Relaxed point defects in Al3AsS3 (Cmc21)

Each is one defect in a periodic cell, named by the atoms that it adds and removes. Nearby atoms may have rearranged, and its site needn't be the most stable one. Unless it was free, the lattice is the bulk crystal's, which may come from another functional.

Ge in place of one As atom (Al24As7GeS24, charge +1), loosely relaxed in r2SCAN+rVV10:
56
Lattice="7.5634 0 -6.2039 7.5634 0 6.2039 0 -13.22 0" pbc="T T T"
S 5.563 -8.947 -3.921
S 9.569 -8.946 -3.92
S 7.567 -12.179 -3.793
S 5.707 -2.312 -3.765
S 9.42 -2.31 -3.765
Al 7.566 -8.008 -3.609
Ge 7.562 -5.67 -3.303
Al 5.817 -11.083 -3.101
Al 9.316 -11.082 -3.101
Al 5.472 -4.451 -2.878
Al 9.653 -4.449 -2.875
As 7.565 -7.574 -1.001
S 1.866 -10.962 -0.815
S 13.262 -10.964 -0.815
S 5.712 -10.933 -0.79
S 9.415 -10.932 -0.789
S 3.772 -7.63 -0.727
S 11.359 -7.631 -0.727
S 1.953 -4.379 -0.69
S 13.172 -4.38 -0.687
As 3.771 -1.138 -0.744
As 11.353 -1.137 -0.744
S 7.561 -1.059 -0.624
S 5.57 -4.311 -0.544
S 9.553 -4.311 -0.541
Al 3.784 -12.003 -0.15
Al 11.342 -12.003 -0.149
Al 5.534 -8.744 -0.104
Al 9.597 -8.742 -0.104
Al 7.561 -5.293 -0.089
Al 2.105 -8.836 -0.03
Al 13.026 -8.839 -0.03
Al 1.734 -2.206 0.126
Al 13.391 -2.205 0.126
Al 5.822 -2.134 0.127
Al 9.302 -2.133 0.128
S 5.656 -8.836 2.241
S 9.476 -8.835 2.24
As 3.792 -12.114 2.284
As 11.339 -12.113 2.285
S 7.566 -12.129 2.414
As 7.563 -5.467 2.448
S 5.738 -2.195 2.447
S 9.388 -2.192 2.446
S 3.793 -5.539 2.504
S 11.33 -5.538 2.501
Al 7.566 -7.877 2.963
Al 3.766 -1.21 3.026
Al 11.361 -1.209 3.026
Al 5.819 -11.003 3.065
Al 9.313 -11.001 3.066
Al 5.456 -4.336 3.169
Al 9.669 -4.333 3.167
Al 7.562 -5.393 5.152
As 7.564 -7.792 5.435
S 7.562 -1.106 5.609

Ge in place of one As atom (Al48As15GeS48, charge -1), relaxed in r2SCAN+rVV10:
112
Lattice="-7.5634 0 -12.4079 7.5634 0 -12.4079 -7.5634 -13.22 0" pbc="T T T"
S -5.645 -8.884 -22.483
S -1.845 -2.231 -22.49
S -7.563 -12.157 -22.367
S -3.748 -5.513 -22.379
Al -5.828 -11.013 -21.702
Al -2.032 -4.388 -21.705
S -9.418 -10.977 -19.38
S -5.709 -10.977 -19.38
As -7.563 -7.762 -19.416
S -5.614 -4.36 -19.354
S -1.919 -4.356 -19.386
As -3.781 -1.138 -19.425
S -3.784 -7.704 -19.287
S 0 -1.078 -19.279
Al -3.787 -12.021 -18.76
Al 0 -5.407 -18.758
Al -5.531 -8.818 -18.595
Al -2.043 -8.82 -18.604
Al -1.74 -2.203 -18.598
Al 1.74 -2.203 -18.599
As -11.343 -12.075 -16.322
As -3.784 -12.075 -16.322
S -9.49 -8.852 -16.273
S -5.637 -8.852 -16.273
S -1.926 -8.854 -16.291
As -7.563 -5.464 -16.347
As 0 -5.463 -16.329
S -5.706 -2.237 -16.274
S -1.856 -2.235 -16.287
S 1.856 -2.235 -16.288
S -7.563 -12.129 -16.17
S -3.782 -5.516 -16.197
Al -7.564 -7.796 -15.662
Al 0 -7.807 -15.656
Al -3.781 -1.196 -15.652
Al 3.78 -1.196 -15.651
Al -9.304 -11.004 -15.488
Al -5.822 -11.003 -15.488
Al -1.742 -11.003 -15.492
Al -5.526 -4.401 -15.507
Al -2.044 -4.392 -15.5
Al 2.044 -4.393 -15.5
S -13.269 -10.972 -13.181
S -9.422 -10.975 -13.173
S -5.705 -10.975 -13.173
S -1.858 -10.973 -13.181
As -7.563 -7.753 -13.221
As 0 -7.75 -13.238
S -9.489 -4.364 -13.187
S -5.638 -4.364 -13.187
S -1.924 -4.36 -13.211
S 1.924 -4.361 -13.211
As -3.777 -1.143 -13.219
As 3.776 -1.143 -13.219
S -11.35 -7.702 -13.085
S -3.776 -7.702 -13.085
S -7.563 -1.088 -13.094
S 0 -1.101 -13.06
Al -11.35 -12.024 -12.552
Al -3.777 -12.024 -12.552
Al -7.564 -5.408 -12.562
Al 0 -5.406 -12.496
Al -9.611 -8.816 -12.395
Al -5.515 -8.816 -12.395
Al -2.029 -8.813 -12.38
Al 2.029 -8.813 -12.38
Al -5.823 -2.209 -12.4
Al -1.739 -2.234 -12.376
Al 1.739 -2.234 -12.376
Al 5.823 -2.209 -12.4
As -11.348 -12.076 -10.119
As -3.779 -12.076 -10.119
S -9.487 -8.854 -10.079
S -5.64 -8.854 -10.079
S -1.919 -8.885 -10.075
As -7.563 -5.463 -10.128
Ge 0 -5.455 -10.099
S -5.719 -2.231 -10.082
S -1.89 -2.244 -10.073
S 1.889 -2.244 -10.073
S -7.563 -12.134 -9.975
S -3.816 -5.513 -9.971
Al -7.564 -7.801 -9.46
Al 0 -7.765 -9.471
Al -3.785 -1.196 -9.46
Al 3.785 -1.196 -9.459
Al -9.305 -11.011 -9.296
Al -5.821 -11.01 -9.296
Al -1.735 -11.013 -9.295
Al -5.531 -4.389 -9.297
Al -2.021 -4.436 -9.296
Al 2.021 -4.436 -9.296
S -9.423 -10.976 -6.978
S -5.704 -10.976 -6.978
As -7.563 -7.749 -7.025
S -5.645 -4.356 -6.978
As -3.783 -1.138 -7.017
S -3.779 -7.704 -6.879
S -1.95 -4.36 -6.946
S 0 -1.091 -6.861
Al -3.777 -12.021 -6.352
Al 0 -5.401 -6.398
Al -5.52 -8.82 -6.196
Al -2.032 -8.818 -6.187
Al -1.743 -2.221 -6.188
Al 1.743 -2.221 -6.188
S -5.638 -8.854 -3.883
S -1.858 -2.237 -3.866
S -7.563 -12.123 -3.77
S -3.781 -5.515 -3.789
Al -5.821 -11.002 -3.084
Al -2.037 -4.4 -3.099

Ge in place of one As atom (Al48As15GeS48, atomic moments summing to 0.5 μB), relaxed in r2SCAN+rVV10:
112
Lattice="-7.5634 0 -12.4079 7.5634 0 -12.4079 -7.5634 -13.22 0" pbc="T T T"
S -1.847 -2.245 -22.497
S -7.563 -12.168 -22.372
S -5.628 -8.903 -22.446
S -3.694 -5.569 -22.423
Al -5.823 -11.049 -21.682
Al -2.014 -4.398 -21.707
S -5.643 -4.397 -19.455
S -9.424 -11.002 -19.365
S -5.703 -11.001 -19.365
As -7.564 -7.801 -19.381
S -1.924 -4.368 -19.388
As -3.785 -1.155 -19.439
S -3.783 -7.712 -19.26
S 0 -1.089 -19.295
Al -3.772 -12.037 -18.754
Al 0 -5.417 -18.762
Al -5.516 -8.847 -18.572
Al -2.038 -8.826 -18.576
Al -1.74 -2.21 -18.612
Al 1.74 -2.211 -18.612
As -7.564 -5.474 -16.359
As -11.354 -12.073 -16.318
As -3.773 -12.073 -16.318
S -9.494 -8.864 -16.256
S -5.633 -8.864 -16.256
As -0.001 -5.456 -16.321
S -5.71 -2.258 -16.315
S -1.861 -2.227 -16.297
S 1.86 -2.228 -16.297
S -7.563 -12.137 -16.169
S -1.914 -8.845 -16.249
S -3.786 -5.525 -16.203
Al -7.564 -7.81 -15.66
Al -3.798 -1.197 -15.675
Al 3.797 -1.197 -15.675
Al -0.001 -7.781 -15.613
Al -9.305 -11.019 -15.481
Al -5.822 -11.019 -15.481
Al -1.733 -11.007 -15.477
Al -5.532 -4.405 -15.517
Al -2.056 -4.38 -15.535
Al 2.055 -4.381 -15.534
S -13.285 -10.958 -13.16
S -9.428 -10.983 -13.166
S -5.699 -10.982 -13.166
S -1.842 -10.959 -13.16
As -7.563 -7.76 -13.22
S -9.486 -4.368 -13.199
S -5.642 -4.368 -13.199
S -1.96 -4.337 -13.22
S 1.958 -4.338 -13.219
As -3.796 -1.133 -13.239
As 3.795 -1.134 -13.238
S -11.349 -7.701 -13.067
S -3.778 -7.701 -13.068
As 0 -7.7 -13.13
S -7.564 -1.094 -13.103
S 0 -1.085 -13.088
Al -11.36 -12.019 -12.55
Al -3.767 -12.02 -12.55
Al -7.564 -5.418 -12.567
Al -0.001 -5.29 -12.618
Al -9.606 -8.824 -12.386
Al -5.521 -8.824 -12.386
Al -5.828 -2.216 -12.408
Al -1.755 -2.189 -12.408
Al 1.753 -2.189 -12.407
Al 5.827 -2.216 -12.408
Al -2.05 -8.815 -12.345
Al 2.05 -8.814 -12.344
As -11.339 -12.089 -10.117
As -3.789 -12.089 -10.117
S -9.484 -8.867 -10.07
S -5.643 -8.867 -10.07
As -7.563 -5.479 -10.13
Ge 0 -5.545 -10.132
S -1.886 -2.283 -10.101
S 1.885 -2.283 -10.101
S -5.717 -2.246 -10.089
S -7.563 -12.153 -9.965
S -1.937 -8.903 -10.039
S -3.868 -5.569 -10.015
Al -3.786 -1.208 -9.468
Al 3.785 -1.208 -9.467
Al -0.001 -7.866 -9.401
Al -7.564 -7.815 -9.444
Al -2.104 -4.469 -9.393
Al 2.105 -4.469 -9.393
Al -9.298 -11.021 -9.281
Al -5.829 -11.021 -9.281
Al -1.74 -11.049 -9.274
Al -5.549 -4.399 -9.299
S -9.414 -10.981 -6.962
S -5.713 -10.981 -6.962
As -7.564 -7.758 -7.005
S -5.64 -4.368 -6.981
S -1.92 -4.396 -7.047
As -3.778 -1.155 -7.032
S -3.78 -7.712 -6.853
S 0 -1.11 -6.894
Al 0 -5.44 -6.397
Al -3.792 -12.037 -6.346
Al -5.526 -8.826 -6.168
Al -2.048 -8.848 -6.164
Al -1.739 -2.248 -6.232
Al 1.739 -2.249 -6.232
S -1.855 -2.259 -3.908
S -7.563 -12.133 -3.766
S -5.65 -8.845 -3.841
S -3.778 -5.526 -3.795
Al -5.83 -11.007 -3.069
Al -2.033 -4.405 -3.109
